Relaxed point defects in Er3GaS6 (Cmc21)

Each is one defect in a periodic cell, named by the atoms that it adds and removes. Nearby atoms may have rearranged, and its site needn't be the most stable one. Unless it was free, the lattice is the bulk crystal's, which may come from another functional.

S in place of one Er atom (Er17Ga6S37, charge -1), loosely relaxed in r2SCAN:
60
Lattice="-5.2903 6.5735 -6.3904 -5.2903 -6.5735 -6.3904 -10.5806 0 6.3904" pbc="T T T"
S -12.327 0.397 -10.892
Er -10.603 -1.277 -9.542
S -15.897 -0.52 -7.83
S -12.344 -0.393 -7.663
S -7.072 -3.522 -7.649
S -8.93 -0.46 -7.63
S -8.874 3.023 -7.561
Er -5.286 -5.208 -6.351
Er -10.605 1.269 -6.337
Er -17.839 -1.318 -5.789
Er -13.943 -1.285 -5.769
Er -7.092 -1.329 -5.816
Er -8.641 5.275 -5.833
Ga -10.578 -3.94 -5.575
Ga -5.334 2.629 -5.497
Ga -15.999 2.671 -5.526
S -15.882 0.515 -4.69
S -15.889 -2.877 -4.638
S -5.292 -2.894 -4.616
S -10.593 3.718 -4.613
S -19.46 0.371 -4.479
S -8.847 0.363 -4.511
S -5.349 0.573 -4.539
S -8.808 -3.078 -4.444
S -12.336 -3.046 -4.442
S -12.313 0.408 -4.406
S -14.141 3.518 -4.448
S -7.092 3.567 -4.382
Er -10.514 -1.342 -3.217
Er -12.586 -5.26 -2.597
Er -8.653 -5.254 -2.603
Er -7.252 1.301 -2.642
Er -3.452 1.283 -2.65
Er -14.118 1.4 -2.646
Er -17.873 1.248 -2.541
Ga -5.318 -2.698 -2.419
Ga -15.873 -2.604 -2.361
Ga -10.622 3.952 -2.372
S -15.959 -0.469 -1.533
S -12.353 -0.236 -1.493
S -10.626 -3.69 -1.409
S -5.324 -0.575 -1.427
S -1.755 -0.34 -1.37
S -5.312 2.835 -1.43
S -14.137 -3.555 -1.306
S -8.878 -0.407 -1.301
S -15.939 2.891 -1.342
S -14.172 6.145 -1.279
S -7.08 -3.541 -1.192
S -12.364 3.054 -1.221
S -8.821 3.09 -1.25
Er -10.482 1.357 -0.028
S -12.704 -1.148 0.331
Er -7.236 -1.322 0.577
S -12.268 0.354 1.741
S -5.302 0.526 1.748
S -8.863 0.38 1.888
S -14.123 3.509 2.007
S -12.338 -3.161 2.225
Er -10.572 -1.347 3.245

S in place of one Er atom (Er17Ga6S37, charge -3), relaxed in r2SCAN:
60
Lattice="-5.2903 6.5735 -6.3904 -5.2903 -6.5735 -6.3904 -10.5806 0 6.3904" pbc="T T T"
S -12.299 0.441 -10.913
Er -10.584 -1.253 -9.587
S -15.883 -0.547 -7.873
S -12.335 -0.425 -7.729
S -8.893 -0.411 -7.702
S -7.062 -3.518 -7.646
S -8.838 3.016 -7.603
Er -10.607 1.245 -6.395
Er -17.821 -1.329 -5.788
Er -13.955 -1.295 -5.825
Er -7.195 -1.327 -5.827
Er -8.616 5.307 -5.845
Ga -10.573 -3.921 -5.598
Ga -5.387 2.639 -5.535
Ga -15.907 2.651 -5.54
S -5.332 -2.89 -4.663
S -15.861 -2.843 -4.668
S -15.863 0.494 -4.713
S -5.719 0.604 -4.611
S -10.566 3.701 -4.644
S -12.355 -3.066 -4.468
S -19.44 0.392 -4.52
S -12.381 0.384 -4.529
S -8.999 0.378 -4.494
S -8.845 -3.05 -4.424
S -14.042 3.438 -4.442
S -7.103 3.621 -4.389
Er -10.661 -1.286 -3.172
Er -17.794 1.321 -2.655
Er -12.566 -5.267 -2.624
Er -8.63 -5.252 -2.641
Er -7.313 1.302 -2.641
Er -3.36 1.258 -2.645
Ga -5.266 -2.687 -2.471
Er -13.884 1.171 -2.493
Ga -15.875 -2.616 -2.388
Ga -10.616 3.92 -2.402
S -15.975 -0.491 -1.56
S -5.33 2.831 -1.454
S -10.581 -3.743 -1.432
S -14.148 -3.602 -1.362
S -5.287 -0.588 -1.447
S -8.796 -0.488 -1.36
S -15.837 2.808 -1.385
S -1.677 -0.453 -1.302
S -12.191 -0.39 -1.278
S -8.826 3.079 -1.273
S -14.105 6.133 -1.289
S -7.034 -3.559 -1.245
S -12.329 3.03 -1.209
Er -10.48 1.24 -0.111
Er -15.853 -5.233 -0.021
Er -7.204 -1.366 0.546
S -13.659 -0.032 1.62
S -5.253 0.531 1.721
S -8.74 0.337 1.834
S -12.28 -3.073 2.048
S -14.166 3.505 1.972
S -11.747 0.555 2.084
Er -10.461 -1.457 3.259

S in place of one Er atom (Er17Ga6S37, charge +2, atomic moments summing to 0.7 μB), loosely relaxed in r2SCAN:
60
Lattice="-5.2903 6.5735 -6.3904 -5.2903 -6.5735 -6.3904 -10.5806 0 6.3904" pbc="T T T"
S -12.335 0.345 -10.885
S -8.906 0.234 -10.543
Er -10.78 -1.393 -9.531
S -15.908 -0.502 -7.81
S -7.033 -3.542 -7.648
S -12.295 -0.29 -7.605
S -8.913 3.041 -7.523
S -8.843 -0.241 -6.964
Er -5.252 -5.264 -6.289
Er -10.88 1.555 -6.236
Er -8.68 5.32 -5.882
Er -6.783 -1.545 -5.812
Er -13.952 -1.285 -5.775
Er -17.836 -1.322 -5.701
Ga -10.564 -3.965 -5.598
Ga -15.881 2.654 -5.575
Ga -5.302 2.617 -5.548
S -8.882 0.201 -4.883
S -15.879 -2.911 -4.664
S -15.88 0.549 -4.668
S -5.09 -3.008 -4.566
S -5.35 0.563 -4.58
S -10.647 3.793 -4.623
S -12.364 -3.108 -4.499
S -8.77 -3.121 -4.478
S -14.079 3.506 -4.457
S -7.128 3.522 -4.485
S -12.269 0.345 -4.275
Er -10.571 -1.531 -3.233
Er -3.41 1.276 -2.667
Er -7.169 1.421 -2.729
Er -12.585 -5.277 -2.605
Er -8.678 -5.271 -2.639
Er -14.078 1.357 -2.613
Er -17.823 1.38 -2.502
Ga -5.298 -2.656 -2.397
Ga -15.837 -2.648 -2.403
Ga -10.651 3.991 -2.366
S -15.998 -0.496 -1.59
S -8.885 -0.248 -1.576
S -5.316 -0.518 -1.471
S -5.286 2.874 -1.461
S -10.622 -3.695 -1.446
S -1.721 -0.335 -1.381
S -15.894 2.926 -1.39
S -14.124 -3.556 -1.275
S -7.17 -3.406 -1.29
S -12.381 -0.439 -1.34
S -8.793 3.162 -1.305
S -12.36 3.018 -1.223
S -14.143 6.176 -1.186
Er -10.459 1.403 -0.089
S -13.175 -1.114 0.423
Er -7.28 -1.256 0.484
S -12.304 0.295 1.686
S -5.32 0.52 1.723
S -8.913 0.366 1.855
S -14.149 3.486 2.015
S -12.276 -3.088 2.08
Er -10.505 -1.344 3.29

S in place of one Er atom (Er17Ga6S37, charge +4, atomic moments summing to 0.7 μB), loosely relaxed in r2SCAN:
60
Lattice="-5.2903 6.5735 -6.3904 -5.2903 -6.5735 -6.3904 -10.5806 0 6.3904" pbc="T T T"
S -12.312 0.308 -10.888
S -8.906 0.267 -10.531
Er -10.774 -1.401 -9.502
Er -7.292 1.199 -8.716
S -15.914 -0.504 -7.767
S -7.008 -3.547 -7.635
S -12.287 -0.294 -7.571
S -8.912 2.997 -7.506
S -8.872 -0.322 -6.962
Er -5.293 -5.296 -6.295
Er -10.905 1.553 -6.18
Er -8.686 5.297 -5.891
Er -6.808 -1.556 -5.778
Er -13.938 -1.301 -5.764
Er -17.836 -1.29 -5.704
Ga -15.747 2.691 -5.703
Ga -10.554 -3.984 -5.599
Ga -5.325 2.654 -5.593
S -8.89 0.188 -4.898
S -15.885 -2.872 -4.659
S -5.338 0.584 -4.599
S -16.006 0.711 -4.601
S -10.658 3.797 -4.616
S -8.739 -3.155 -4.491
S -12.347 -3.119 -4.498
S -5.115 -3.078 -4.519
S -7.133 3.517 -4.48
S -14.089 3.535 -4.437
S -12.294 0.31 -4.187
Er -10.522 -1.557 -3.251
Er -12.543 -5.316 -2.652
Er -7.176 1.425 -2.715
Er -8.646 -5.308 -2.647
Er -3.424 1.303 -2.644
Er -14.095 1.365 -2.577
Ga -15.819 -2.663 -2.406
Ga -10.653 3.999 -2.361
Ga -5.306 -2.678 -2.343
S -8.88 -0.253 -1.59
S -10.583 -3.722 -1.532
S -15.933 -0.529 -1.527
S -5.311 -0.528 -1.483
S -15.977 2.941 -1.464
S -5.288 2.87 -1.458
S -1.742 -0.354 -1.407
S -14.103 -3.6 -1.285
S -7.183 -3.412 -1.262
S -12.361 -0.562 -1.264
S -8.788 3.182 -1.304
S -12.368 3.01 -1.22
S -14.155 6.188 -1.205
Er -10.423 1.417 -0.125
Er -7.272 -1.234 0.48
S -13.146 -1.139 0.589
S -12.32 -2.781 1.62
S -12.311 0.425 1.692
S -5.3 0.5 1.718
S -8.921 0.392 1.835
S -14.171 3.519 1.972
Er -10.494 -1.263 3.273

S in place of one Er atom (Er17Ga6S37, charge -2, atomic moments summing to 0.7 μB), loosely relaxed in r2SCAN:
60
Lattice="-5.2903 6.5735 -6.3904 -5.2903 -6.5735 -6.3904 -10.5806 0 6.3904" pbc="T T T"
S -12.296 0.46 -10.911
Er -10.575 -1.252 -9.584
S -15.879 -0.534 -7.867
S -12.329 -0.418 -7.729
S -8.887 -0.416 -7.694
S -7.079 -3.539 -7.645
S -8.827 3.034 -7.607
Er -10.59 1.26 -6.393
Er -17.804 -1.323 -5.796
Er -13.947 -1.307 -5.829
Er -7.156 -1.314 -5.833
Er -8.628 5.308 -5.83
Ga -10.568 -3.913 -5.593
Ga -15.862 2.642 -5.575
Ga -5.358 2.709 -5.567
S -15.878 -2.891 -4.667
S -15.841 0.501 -4.703
S -5.286 -2.844 -4.638
S -5.538 0.66 -4.617
S -10.568 3.714 -4.649
S -12.348 -3.052 -4.464
S -19.429 0.396 -4.52
S -12.351 0.391 -4.532
S -8.915 0.393 -4.513
S -8.835 -3.033 -4.432
S -14.056 3.472 -4.428
S -7.09 3.625 -4.403
Er -10.642 -1.264 -3.16
Er -12.581 -5.251 -2.626
Er -8.635 -5.239 -2.632
Er -3.405 1.204 -2.641
Er -17.79 1.295 -2.628
Er -7.266 1.313 -2.65
Er -13.892 1.196 -2.521
Ga -5.278 -2.676 -2.436
Ga -15.889 -2.633 -2.388
Ga -10.608 3.941 -2.41
S -15.97 -0.502 -1.555
S -5.299 2.834 -1.452
S -10.588 -3.724 -1.446
S -5.296 -0.566 -1.441
S -8.788 -0.448 -1.358
S -15.841 2.852 -1.412
S -14.149 -3.58 -1.343
S -12.226 -0.378 -1.276
S -1.679 -0.423 -1.296
S -8.82 3.07 -1.288
S -14.117 6.126 -1.302
S -7.04 -3.546 -1.229
S -12.332 3.052 -1.235
Er -10.514 1.255 -0.139
Er -15.837 -5.227 -0.019
Er -7.23 -1.344 0.564
S -5.286 0.539 1.73
S -13.658 -0.688 1.785
S -8.848 0.362 1.846
S -12.253 -3.108 2.042
S -12.058 0.585 1.975
S -14.133 3.503 1.969
Er -10.511 -1.385 3.242

S in place of one Ga atom (Er18Ga5S37, charge +3), loosely relaxed in r2SCAN:
60
Lattice="-5.2903 6.5735 -6.3904 -5.2903 -6.5735 -6.3904 -10.5806 0 6.3904" pbc="T T T"
S -12.245 0.452 -10.918
Er -10.579 -1.264 -9.574
S -15.887 -0.536 -7.873
S -12.32 -0.313 -7.703
S -8.857 -0.284 -7.714
S -8.956 3.171 -7.746
S -6.995 -3.546 -7.506
Er -10.631 1.255 -6.269
Er -7.301 -1.239 -5.865
Er -17.812 -1.363 -5.832
Er -13.92 -1.325 -5.807
Er -8.583 5.318 -5.706
Ga -10.572 -3.912 -5.553
Ga -15.868 2.635 -5.584
Ga -5.288 2.61 -5.567
S -15.86 0.514 -4.664
S -10.596 3.72 -4.676
S -15.858 -2.868 -4.592
S -19.46 0.381 -4.566
S -5.297 0.485 -4.616
S -12.324 0.385 -4.474
S -8.895 0.404 -4.503
S -12.324 -3.059 -4.399
S -8.792 -3.044 -4.435
S -14.105 3.506 -4.436
S -7.055 3.526 -4.439
S -5.291 -2.826 -4.18
Er -10.57 -1.304 -3.153
Er -17.738 1.218 -2.777
Er -8.697 -5.34 -2.725
Er -3.246 1.383 -2.653
Er -12.537 -5.242 -2.556
Er -13.924 1.303 -2.589
Er -7.324 1.377 -2.646
Ga -10.617 3.921 -2.408
Ga -15.835 -2.68 -2.341
S -5.302 -2.575 -2.232
S -10.461 -3.712 -1.437
S -6.965 -3.358 -1.355
S -15.856 -0.565 -1.423
S -5.293 -0.611 -1.423
S -1.806 -0.492 -1.359
S -5.287 2.719 -1.416
S -15.992 2.828 -1.425
S -14.124 6.061 -1.372
S -12.282 -0.41 -1.305
S -8.806 -0.394 -1.286
S -8.835 3.09 -1.252
S -12.349 3.03 -1.227
S -14.125 -3.57 -1.083
Er -15.854 -5.5 -0.132
Er -10.554 1.312 0.011
Er -13.84 -1.248 0.563
Er -7.313 -1.218 0.728
S -5.273 0.512 1.709
S -12.351 -3.066 1.944
S -12.264 0.426 1.876
S -8.877 0.477 1.941
S -14.127 3.522 1.977
Er -10.59 -1.316 3.177

S in place of one Ga atom (Er18Ga5S37, charge +1), loosely relaxed in r2SCAN:
60
Lattice="-5.2903 6.5735 -6.3904 -5.2903 -6.5735 -6.3904 -10.5806 0 6.3904" pbc="T T T"
S -12.281 0.417 -10.89
Er -10.579 -1.286 -9.56
S -15.872 -0.555 -7.831
S -8.978 3.142 -7.805
S -12.304 -0.328 -7.677
S -8.84 -0.33 -7.684
S -7.046 -3.546 -7.631
Er -10.57 1.272 -6.305
Er -17.834 -1.366 -5.826
Er -13.912 -1.312 -5.801
Er -7.234 -1.327 -5.82
Er -8.633 5.344 -5.746
Ga -10.582 -3.885 -5.556
Ga -15.847 2.643 -5.564
Ga -5.304 2.587 -5.546
S -5.29 -3.063 -4.774
S -10.586 3.727 -4.657
S -15.87 -2.87 -4.636
S -15.856 0.519 -4.645
S -5.304 0.456 -4.579
S -19.445 0.353 -4.534
S -12.301 0.418 -4.483
S -8.849 0.401 -4.482
S -12.336 -3.032 -4.391
S -8.807 -3.035 -4.404
S -14.088 3.528 -4.43
S -7.066 3.51 -4.437
Er -10.575 -1.279 -3.156
Er -8.655 -5.286 -2.671
Er -17.775 1.237 -2.722
Er -12.525 -5.265 -2.568
Er -13.922 1.294 -2.592
Er -7.247 1.322 -2.566
Er -3.347 1.296 -2.58
Ga -15.863 -2.673 -2.391
S -5.292 -2.558 -2.423
Ga -10.589 3.911 -2.39
S -10.502 -3.713 -1.415
S -6.896 -3.402 -1.383
S -15.868 -0.565 -1.446
S -15.951 2.814 -1.411
S -5.29 2.911 -1.42
S -1.753 -0.475 -1.314
S -12.31 -0.426 -1.297
S -8.847 -0.418 -1.275
S -14.138 6.112 -1.335
S -14.105 -3.545 -1.228
S -5.294 -0.323 -1.159
S -12.346 3.026 -1.235
S -8.833 3.052 -1.22
Er -15.867 -5.36 -0.046
Er -10.595 1.277 0.03
Er -13.916 -1.344 0.582
Er -7.245 -1.195 0.664
S -12.318 0.389 1.898
S -8.871 0.462 1.924
S -5.285 0.594 1.855
S -12.332 -3.078 1.968
S -14.134 3.487 1.98
Er -10.587 -1.297 3.199

S in place of one Ga atom (Er18Ga5S37, charge +2, atomic moments summing to 0.7 μB), loosely relaxed in r2SCAN:
60
Lattice="-5.2903 6.5735 -6.3904 -5.2903 -6.5735 -6.3904 -10.5806 0 6.3904" pbc="T T T"
S -12.279 0.407 -10.909
Er -10.589 -1.292 -9.555
S -15.882 -0.541 -7.879
S -8.975 3.131 -7.861
S -12.318 -0.319 -7.685
S -8.845 -0.322 -7.688
S -7.004 -3.555 -7.513
Er -10.595 1.273 -6.307
Er -17.824 -1.373 -5.824
Er -13.919 -1.308 -5.799
Er -7.277 -1.26 -5.817
Er -8.614 5.31 -5.755
Ga -10.59 -3.851 -5.57
Ga -15.857 2.636 -5.582
Ga -5.286 2.581 -5.544
S -15.861 0.513 -4.658
S -10.594 3.721 -4.681
S -15.864 -2.867 -4.593
S -5.295 0.448 -4.556
S -5.289 -3.044 -4.497
S -19.45 0.346 -4.537
S -12.307 0.414 -4.482
S -8.87 0.431 -4.484
S -7.058 3.501 -4.45
S -12.341 -3.031 -4.384
S -8.809 -3.024 -4.418
S -14.095 3.512 -4.446
Er -10.575 -1.274 -3.156
Er -8.673 -5.316 -2.702
Er -17.76 1.221 -2.735
Er -12.541 -5.247 -2.561
Er -13.919 1.3 -2.591
Er -3.312 1.345 -2.57
Er -7.27 1.358 -2.577
S -5.291 -2.63 -2.493
Ga -10.601 3.911 -2.409
Ga -15.848 -2.684 -2.341
S -6.909 -3.404 -1.46
S -10.489 -3.714 -1.433
S -15.862 -0.57 -1.414
S -15.962 2.804 -1.407
S -5.292 2.921 -1.431
S -14.128 6.081 -1.353
S -1.766 -0.501 -1.345
S -12.302 -0.418 -1.292
S -8.837 -0.406 -1.287
S -5.287 -0.31 -1.169
S -12.344 3.03 -1.233
S -8.842 3.077 -1.225
S -14.126 -3.569 -1.11
Er -15.859 -5.471 -0.072
Er -10.579 1.296 0.029
Er -13.866 -1.279 0.594
Er -7.274 -1.211 0.667
S -5.291 0.577 1.748
S -12.296 0.424 1.906
S -8.865 0.465 1.924
S -12.333 -3.07 1.958
S -14.125 3.491 1.989
Er -10.576 -1.304 3.178

Er in place of one S atom (Er19Ga6S35, charge +1), loosely relaxed in r2SCAN:
60
Lattice="-5.2903 6.5735 -6.3904 -5.2903 -6.5735 -6.3904 -10.5806 0 6.3904" pbc="T T T"
S -12.23 0.377 -10.78
Er -10.711 -1.406 -9.482
Er -13.97 1.233 -8.892
S -15.903 -0.613 -7.882
S -8.89 -0.36 -7.842
S -7.098 -3.482 -7.62
S -12.276 -0.506 -7.625
S -8.88 3.063 -7.525
S -19.263 -0.021 -7.404
Er -10.585 1.248 -6.37
Er -5.408 -5.165 -6.276
Ga -14.217 1.784 -5.988
Er -14.009 -1.243 -5.857
Er -17.763 -1.474 -5.794
Er -7.337 -1.316 -5.837
Er -8.642 5.28 -5.78
Ga -10.581 -3.924 -5.585
Ga -5.338 2.695 -5.542
S -15.82 -2.924 -4.586
S -5.374 -2.817 -4.629
S -16.174 0.465 -4.572
S -5.332 0.586 -4.611
S -10.599 3.675 -4.643
S -12.389 -3.04 -4.535
S -8.931 0.336 -4.505
S -8.835 -3.093 -4.424
S -12.379 0.439 -4.447
S -14.194 3.46 -4.404
S -7.14 3.477 -4.407
Er -10.648 -1.377 -3.156
Er -12.496 -5.245 -2.874
Er -7.309 1.259 -2.598
Er -3.371 1.308 -2.586
Er -13.978 1.32 -2.531
Er -17.872 1.386 -2.538
Ga -5.289 -2.635 -2.377
Ga -15.965 -2.542 -2.379
Ga -10.605 3.849 -2.404
S -10.725 -3.737 -1.546
S -15.934 -0.469 -1.382
S -5.303 -0.541 -1.445
S -5.337 2.822 -1.447
S -15.887 2.932 -1.403
S -8.886 -0.479 -1.308
S -12.356 -0.428 -1.274
S -7.063 -3.553 -1.235
S -14.17 -3.387 -1.212
S -1.697 -0.345 -1.234
S -12.37 3.015 -1.201
S -8.875 2.984 -1.212
Er -10.6 1.209 0.006
Er -12.378 -4.5 0.388
Er -7.287 -1.394 0.599
Er -14.019 -1.15 0.671
S -5.292 0.506 1.701
S -8.945 0.252 1.92
S -12.325 0.482 1.931
S -14.177 3.617 1.997
S -12.603 -2.836 2.257
Er -10.663 -1.316 3.262

Er in place of one S atom (Er19Ga6S35, charge +3), loosely relaxed in r2SCAN:
60
Lattice="-5.2903 6.5735 -6.3904 -5.2903 -6.5735 -6.3904 -10.5806 0 6.3904" pbc="T T T"
S -12.191 0.613 -10.727
Er -10.568 -1.28 -9.516
S -15.895 -0.555 -7.851
S -12.337 -0.479 -7.662
S -7.069 -3.455 -7.579
S -8.884 -0.28 -7.638
Er -5.213 -5.127 -6.276
Er -10.735 1.205 -6.27
Er -17.816 -1.374 -5.882
Er -13.946 -1.389 -5.798
Er -7.282 -1.259 -5.738
Ga -15.754 2.565 -5.607
Ga -5.456 2.701 -5.587
Ga -10.564 -3.871 -5.54
Er -8.6 5.562 -5.506
S -15.827 0.465 -4.673
S -5.387 0.597 -4.658
S -10.519 3.73 -4.678
S -15.938 -2.944 -4.644
S -5.206 -2.758 -4.585
S -19.444 0.283 -4.533
S -12.376 0.34 -4.451
S -8.943 0.443 -4.482
S -12.329 -3.046 -4.384
S -8.802 -3.03 -4.382
S -14.051 3.493 -4.433
S -7.132 3.631 -4.378
Er -10.555 -1.286 -3.141
Er -17.77 1.047 -2.754
Er -7.327 1.385 -2.669
Er -12.489 -5.243 -2.625
Er -2.798 -1.976 -2.589
Er -13.935 1.303 -2.628
Er -3.381 1.5 -2.595
Er -8.645 -5.253 -2.51
Ga -15.908 -2.669 -2.414
Ga -10.628 3.919 -2.421
Ga -5.15 -3.356 -2.27
S -15.879 -0.524 -1.495
S -16.316 2.968 -1.489
S -10.586 -3.686 -1.418
S -4.931 -0.812 -1.431
S -5.351 2.832 -1.403
S -14.107 -3.487 -1.304
S -8.776 -0.396 -1.311
S -12.262 -0.329 -1.271
S -12.405 3.048 -1.26
S -14.121 6.275 -1.284
S -8.904 3.025 -1.23
S -7.103 -3.56 -1.123
S -1.603 -0.329 -1.093
Er -10.568 1.289 0.014
Er -14.004 -1.338 0.361
Er -7.146 -1.314 0.53
S -12.358 -3.249 1.822
S -8.804 0.432 1.835
S -5.293 0.579 1.78
S -14.173 3.477 1.88
S -12.461 0.041 2.107
Er -10.239 -1.243 3.197

Er in place of one S atom (Er19Ga6S35, charge +5), loosely relaxed in r2SCAN:
60
Lattice="-5.2903 6.5735 -6.3904 -5.2903 -6.5735 -6.3904 -10.5806 0 6.3904" pbc="T T T"
S -12.153 0.63 -10.741
Er -10.505 -1.212 -9.533
Er -13.893 1.273 -8.884
S -15.867 -0.628 -7.86
S -12.317 -0.549 -7.668
S -8.816 -0.063 -7.707
S -7.042 -3.443 -7.498
S -12.21 2.876 -7.471
Er -10.741 1.113 -6.205
Er -17.829 -1.333 -5.929
Er -13.934 -1.472 -5.837
Er -7.307 -1.163 -5.815
Ga -15.712 2.534 -5.642
Ga -5.414 2.708 -5.61
Ga -10.544 -3.924 -5.534
Er -8.557 5.555 -5.447
S -15.747 0.43 -4.739
S -5.398 0.616 -4.665
S -15.976 -2.871 -4.554
S -19.391 0.36 -4.588
S -10.46 3.656 -4.64
S -8.956 0.428 -4.461
S -12.312 -3.1 -4.382
S -8.749 -3.041 -4.409
S -12.366 0.211 -4.42
S -14.035 3.418 -4.392
S -7.061 3.687 -4.382
S -5.167 -2.667 -4.306
Er -10.532 -1.368 -3.139
Er -17.576 1 -2.877
Er -7.299 1.554 -2.754
Er -12.515 -5.276 -2.697
Er -2.967 -2.044 -2.635
Er -13.862 1.252 -2.625
Ga -6.449 -2.054 -2.5
Er -3.368 1.562 -2.547
Ga -10.612 3.828 -2.383
Ga -15.876 -2.678 -2.331
S -8.172 -0.745 -1.689
S -15.802 -0.524 -1.471
S -16.362 2.945 -1.486
S -10.573 -3.74 -1.447
S -5.333 2.879 -1.387
S -14.152 6.236 -1.377
S -4.858 -0.773 -1.314
S -12.493 3.085 -1.252
S -14.094 -3.536 -1.228
S -12.103 -0.337 -1.194
S -1.663 -0.404 -1.137
S -9.018 2.791 -1.123
Er -15.818 -5.265 0.036
Er -13.957 -1.333 0.33
Er -10.906 1.469 0.322
Er -7.117 -1.427 0.676
S -8.885 0.332 1.658
S -12.293 -3.209 1.838
S -5.276 0.547 1.821
S -14.146 3.496 1.88
S -12.546 0.038 2.146
Er -10.313 -1.33 3.154

Er in place of one S atom (Er19Ga6S35, charge -1), loosely relaxed in r2SCAN:
60
Lattice="-5.2903 6.5735 -6.3904 -5.2903 -6.5735 -6.3904 -10.5806 0 6.3904" pbc="T T T"
S -12.146 0.701 -10.682
Er -10.571 -1.254 -9.576
S -12.404 -0.529 -7.752
S -8.896 -0.329 -7.683
S -7.096 -3.564 -7.642
S -15.954 -0.386 -7.649
Er -8.025 3.656 -7.439
Er -5.273 -5.232 -6.354
Er -10.774 1.206 -6.418
Er -17.815 -1.39 -5.851
Er -14.012 -1.358 -5.864
Er -7.274 -1.329 -5.798
Ga -10.679 -3.884 -5.58
Ga -5.161 2.609 -5.51
Ga -15.86 2.661 -5.496
S -10.054 3.545 -5.459
Er -8.632 5.783 -5.514
S -5.336 -2.859 -4.759
S -15.879 -2.9 -4.607
S -19.436 0.32 -4.58
S -8.928 0.396 -4.556
S -15.829 0.534 -4.598
S -5.338 0.525 -4.584
S -7.012 3.668 -4.646
S -12.356 0.37 -4.492
S -8.889 -3.053 -4.442
S -12.38 -3.016 -4.387
S -14.075 3.519 -4.362
Er -10.557 -1.273 -3.138
Er -17.75 1.049 -2.763
Er -7.495 1.513 -2.668
Ga -11.17 4.187 -2.716
Er -12.558 -5.304 -2.578
Er -3.388 1.192 -2.566
Er -13.912 1.291 -2.555
Er -8.743 -5.228 -2.495
Ga -5.12 -3.282 -2.464
Ga -15.88 -2.702 -2.358
S -10.667 -3.633 -1.364
S -4.859 -0.798 -1.414
S -15.868 -0.59 -1.422
S -16.016 2.772 -1.371
S -5.384 2.789 -1.448
S -9.133 3.14 -1.439
S -7.171 -3.549 -1.276
S -12.279 -0.429 -1.274
S -8.704 -0.387 -1.308
S -14.156 6.129 -1.322
S -14.094 -3.536 -1.214
S -1.635 -0.453 -1.196
S -12.515 2.956 -1.025
Er -10.558 1.314 -0.011
Er -7.012 -1.478 0.572
Er -13.918 -1.34 0.637
S -8.811 0.381 1.83
S -5.383 0.588 1.847
S -12.302 0.385 1.923
S -14.088 3.504 2.103
S -12.372 -3.068 2.18
Er -10.498 -1.21 3.167

Er in place of one S atom (Er19Ga6S35, charge -3), loosely relaxed in r2SCAN:
60
Lattice="-5.2903 6.5735 -6.3904 -5.2903 -6.5735 -6.3904 -10.5806 0 6.3904" pbc="T T T"
Er -10.547 -1.317 -9.426
Ga -10.228 1.472 -9.306
S -12.529 -0.555 -7.769
S -8.677 -0.441 -7.687
S -7.015 -3.547 -7.647
S -15.975 -0.372 -7.58
Er -10.683 1.079 -6.602
S -9.946 3.565 -5.969
Er -17.818 -1.383 -5.906
Er -13.989 -1.253 -5.771
Er -7.175 -1.247 -5.715
Ga -10.599 -3.892 -5.546
Ga -5.234 2.672 -5.488
Er -8.475 5.552 -5.422
S -5.286 -2.845 -4.739
S -15.874 -2.781 -4.556
S -19.394 0.406 -4.57
S -5.248 0.558 -4.595
S -15.833 0.904 -4.564
S -8.821 -3 -4.473
S -12.267 0.414 -4.524
S -8.866 0.467 -4.504
S -6.87 -5.829 -4.414
S -12.355 -3.034 -4.415
S -6.991 3.611 -4.346
S -13.782 3.599 -4.219
Er -10.557 -1.279 -3.174
Er -17.63 1.229 -2.666
Er -12.514 -5.305 -2.591
Er -13.843 1.42 -2.608
Er -3.4 1.353 -2.569
Ga -10.642 4.072 -2.64
Er -8.685 -5.145 -2.506
Er -7.349 1.404 -2.518
Ga -15.825 -2.592 -2.324
Er -4.466 -2.419 -2.195
S -10.604 -3.627 -1.607
S -7.008 -3.504 -1.418
S -15.774 -0.53 -1.363
S -5.408 -0.149 -1.362
S -5.289 2.993 -1.401
S -8.836 -0.476 -1.279
S -12.291 -0.382 -1.306
S -15.904 2.857 -1.331
S -14.261 6.154 -1.313
S -14.048 -3.544 -1.212
S -1.936 -0.54 -1.227
S -12.324 3.029 -1.07
S -8.888 3.037 -1.113
Er -15.865 -5.238 -0.055
Er -10.533 1.257 0.039
Er -7.063 -1.466 0.492
Er -13.734 -1.441 0.683
Ga -10.66 -3.273 0.777
S -8.771 0.359 1.852
S -5.246 0.543 1.879
S -12.242 0.412 1.98
S -14.075 3.548 2.061
S -12.834 -2.898 2.799
Er -10.546 -1.383 3.16
